Relaxed structures: P63/mmc Nb2AlC(10-10) on Fm-3m LaSb(100)

3 cells of Nb2AlC(10-10) on 6 of LaSb(100), with [1-210] along [011]; the film is strained by −0.4% and −0.5% in the plane and +0.6% along its normal. The learned potential PET-MAD placed the film on the substrate, for up to three pairs of terminations. DFT then relaxed up to 6 Å on each side of the interface, with the rest of the substrate held and the rest of the film rigid, and the same atoms of each slab alone.

The interface (30 Al, 30 C, 24 La, 60 Nb and 24 Sb atoms), relaxed in r2SCAN+rVV10:
168
Lattice="9.2471 0 0 0 13.8706 0 0 0 38.4" pbc="T T F"
Sb 4.62 0.015 6.64
Sb 9.243 0.015 6.64
Sb 4.62 4.638 6.64
Sb 9.243 4.638 6.64
Sb 4.62 9.261 6.64
Sb 9.243 9.261 6.64
La 2.312 2.329 6.801
La 6.935 2.329 6.801
La 2.312 6.953 6.801
La 6.935 6.953 6.801
La 2.312 11.577 6.801
La 6.935 11.577 6.801
La 0.005 0.013 9.929
La 4.628 0.013 9.929
La 0.005 4.637 9.929
La 4.628 4.637 9.929
La 0.005 9.26 9.929
La 4.628 9.26 9.929
Sb 2.307 2.323 9.959
Sb 6.931 2.323 9.959
Sb 2.307 6.946 9.959
Sb 6.931 6.946 9.959
Sb 2.307 11.57 9.959
Sb 6.931 11.57 9.959
Sb 0.017 0.009 13.059
Sb 4.607 0.009 13.059
La 6.936 2.368 13.087
La 6.936 11.521 13.087
La 2.312 2.347 13.183
La 2.312 11.541 13.183
Sb 0.018 4.658 13.315
Sb 4.606 4.658 13.314
La 6.936 6.945 13.34
Sb 0.018 9.23 13.315
Sb 4.606 9.23 13.314
La 2.312 6.944 13.36
Sb 6.934 2.448 16.131
Sb 6.934 11.434 16.132
La 4.815 0.006 16.164
La 9.053 0.006 16.164
Sb 2.31 2.248 16.529
Sb 2.31 11.635 16.529
La 4.69 4.675 16.723
La 9.179 4.675 16.723
La 4.69 9.208 16.724
La 9.179 9.208 16.724
Sb 6.935 6.941 16.874
Sb 2.311 6.942 16.956
Al 2.31 0.007 18.442
Nb 6.933 2.347 18.856
Nb 6.932 11.538 18.856
Al 5.489 0.007 19.048
Al 8.375 0.007 19.048
Nb 0.802 2.24 19.036
Nb 3.816 2.241 19.036
Nb 0.802 11.644 19.036
Nb 3.816 11.644 19.036
C 5.363 3.646 19.551
C 8.503 3.645 19.551
C 5.363 10.239 19.551
C 8.503 10.239 19.552
C 2.309 3.582 19.734
C 2.309 10.304 19.736
Nb 0.777 4.727 20.633
Nb 3.841 4.728 20.632
Nb 6.933 4.734 20.557
Nb 0.777 9.158 20.633
Nb 3.841 9.156 20.633
Nb 6.933 9.15 20.557
Al 0.905 0.007 20.959
Al 3.713 0.007 20.959
Al 6.932 0.007 21.27
Nb 5.391 2.272 21.519
Nb 8.474 2.273 21.52
Nb 5.391 11.612 21.52
Nb 8.474 11.612 21.52
Nb 2.309 2.304 21.61
Al 2.308 6.942 21.562
Al 5.389 6.942 21.554
Al 8.476 6.942 21.553
Nb 2.309 11.581 21.611
C 0.754 3.533 22.434
C 3.864 3.533 22.434
C 6.932 3.535 22.391
C 0.754 10.352 22.435
C 3.863 10.352 22.435
C 6.932 10.35 22.391
Nb 5.4 4.723 23.34
Nb 8.465 4.723 23.34
Nb 5.399 9.16 23.339
Nb 8.465 9.16 23.339
Al 2.309 0.007 23.414
Al 5.32 0.006 23.437
Al 8.544 0.007 23.437
Nb 2.309 4.739 23.369
Nb 2.309 9.145 23.369
Nb 0.768 2.239 24.219
Nb 3.851 2.239 24.219
Nb 6.933 2.239 24.219
Al 0.768 6.942 24.227
Al 3.85 6.942 24.227
Al 6.932 6.942 24.227
Nb 0.767 11.645 24.221
Nb 3.849 11.645 24.221
Nb 6.931 11.645 24.221
C 2.308 3.474 25.121
C 5.391 3.474 25.121
C 8.473 3.474 25.121
C 2.309 10.41 25.122
C 5.391 10.41 25.122
C 8.474 10.41 25.122
Al 0.767 0.006 26.016
Al 3.85 0.006 26.016
Al 6.932 0.006 26.016
Nb 0.766 4.71 26.025
Nb 3.849 4.71 26.025
Nb 6.931 4.71 26.025
Nb 0.769 9.174 26.021
Nb 3.851 9.174 26.021
Nb 6.933 9.174 26.021
Nb 2.309 2.226 26.888
Nb 5.391 2.226 26.888
Nb 8.473 2.226 26.888
Al 2.307 6.94 26.924
Al 5.389 6.94 26.924
Al 8.471 6.94 26.924
Nb 2.308 11.658 26.889
Nb 5.391 11.658 26.889
Nb 8.473 11.658 26.889
C 0.768 3.446 27.791
C 3.85 3.446 27.791
C 6.933 3.446 27.791
C 0.768 10.438 27.791
C 3.851 10.438 27.791
C 6.933 10.438 27.791
Al 2.31 0.003 28.619
Al 5.392 0.003 28.619
Al 8.475 0.003 28.619
Nb 2.31 4.695 28.703
Nb 5.393 4.695 28.703
Nb 8.475 4.695 28.703
Nb 2.312 9.187 28.694
Nb 5.394 9.187 28.694
Nb 8.477 9.187 28.694
Al 0.769 6.939 29.509
Al 3.851 6.939 29.509
Al 6.934 6.939 29.509
Nb 0.768 2.236 29.568
Nb 3.851 2.236 29.568
Nb 6.933 2.236 29.568
Nb 0.767 11.638 29.574
Nb 3.85 11.638 29.574
Nb 6.932 11.638 29.574
C 2.309 3.304 30.602
C 5.391 3.304 30.602
C 8.474 3.304 30.602
C 2.308 10.564 30.603
C 5.39 10.564 30.603
C 8.473 10.564 30.603
Nb 0.77 4.646 31.202
Nb 3.853 4.646 31.202
Nb 6.935 4.646 31.202
Nb 0.77 9.226 31.201
Nb 3.852 9.226 31.201
Nb 6.934 9.226 31.201
Al 2.308 6.935 31.838
Al 5.391 6.935 31.838
Al 8.473 6.935 31.838

The strained slab of P63/mmc Nb2AlC(10-10) alone (30 Al, 30 C and 60 Nb atoms), relaxed in r2SCAN+rVV10:
120
Lattice="9.2471 0 0 0 13.8706 0 0 0 26.88" pbc="T T F"
Al 2.305 0.007 6.453
Al 5.388 0.007 6.453
Al 8.47 0.007 6.452
Nb 0.764 2.212 7.334
Nb 3.846 2.212 7.334
Nb 6.929 2.212 7.334
Nb 0.764 11.672 7.335
Nb 3.847 11.672 7.335
Nb 6.929 11.672 7.335
C 2.305 3.567 7.942
C 5.388 3.567 7.942
C 8.47 3.567 7.942
C 2.305 10.318 7.942
C 5.388 10.318 7.942
C 8.47 10.319 7.942
Nb 0.764 4.687 8.936
Nb 3.846 4.687 8.936
Nb 6.929 4.687 8.936
Nb 0.764 9.198 8.937
Nb 3.846 9.198 8.937
Nb 6.929 9.198 8.937
Al 0.763 0.007 9.056
Al 3.846 0.007 9.056
Al 6.928 0.007 9.056
Al 2.305 6.942 9.839
Al 5.388 6.942 9.839
Al 8.47 6.942 9.839
Nb 2.305 2.265 9.871
Nb 5.388 2.265 9.871
Nb 8.47 2.265 9.871
Nb 2.305 11.62 9.872
Nb 5.387 11.62 9.872
Nb 8.47 11.62 9.872
C 0.764 3.52 10.744
C 3.846 3.52 10.744
C 6.929 3.52 10.744
C 0.764 10.366 10.745
C 3.846 10.366 10.745
C 6.928 10.366 10.745
Al 2.305 0.007 11.622
Al 5.387 0.007 11.622
Al 8.47 0.007 11.622
Nb 2.305 4.728 11.663
Nb 5.387 4.728 11.663
Nb 8.47 4.728 11.663
Nb 2.305 9.157 11.663
Nb 5.387 9.157 11.663
Nb 8.47 9.157 11.663
Nb 0.765 2.239 12.536
Nb 3.847 2.239 12.536
Nb 6.929 2.239 12.536
Al 0.764 6.942 12.544
Al 3.846 6.942 12.544
Al 6.929 6.942 12.544
Nb 0.763 11.646 12.539
Nb 3.845 11.646 12.539
Nb 6.928 11.646 12.539
C 2.305 3.474 13.439
C 5.387 3.474 13.439
C 8.469 3.474 13.439
C 2.305 10.411 13.439
C 5.388 10.411 13.439
C 8.47 10.411 13.439
Al 0.764 0.007 14.333
Al 3.846 0.007 14.333
Al 6.928 0.007 14.333
Nb 0.763 4.71 14.342
Nb 3.845 4.71 14.342
Nb 6.927 4.71 14.342
Nb 0.765 9.175 14.338
Nb 3.847 9.175 14.338
Nb 6.93 9.175 14.338
Nb 2.305 2.226 15.205
Nb 5.387 2.226 15.205
Nb 8.47 2.226 15.205
Al 2.303 6.941 15.242
Al 5.385 6.941 15.242
Al 8.468 6.941 15.242
Nb 2.305 11.659 15.206
Nb 5.387 11.659 15.206
Nb 8.47 11.659 15.206
C 0.764 3.447 16.108
C 3.846 3.447 16.108
C 6.929 3.447 16.108
C 0.765 10.439 16.108
C 3.847 10.439 16.108
C 6.929 10.439 16.108
Al 2.306 0.004 16.937
Al 5.388 0.004 16.937
Al 8.471 0.004 16.937
Nb 2.307 4.696 17.02
Nb 5.389 4.696 17.02
Nb 8.471 4.696 17.02
Nb 2.308 9.188 17.011
Nb 5.391 9.188 17.011
Nb 8.473 9.188 17.011
Al 0.765 6.939 17.826
Al 3.847 6.939 17.826
Al 6.93 6.939 17.826
Nb 0.765 2.237 17.885
Nb 3.847 2.237 17.885
Nb 6.929 2.237 17.885
Nb 0.764 11.638 17.891
Nb 3.846 11.638 17.891
Nb 6.928 11.638 17.891
C 2.305 3.305 18.919
C 5.388 3.305 18.919
C 8.47 3.305 18.919
C 2.304 10.564 18.92
C 5.386 10.564 18.92
C 8.469 10.564 18.92
Nb 0.767 4.646 19.519
Nb 3.849 4.646 19.519
Nb 6.931 4.646 19.519
Nb 0.766 9.227 19.519
Nb 3.848 9.227 19.519
Nb 6.931 9.227 19.519
Al 2.305 6.936 20.155
Al 5.387 6.936 20.155
Al 8.469 6.936 20.155
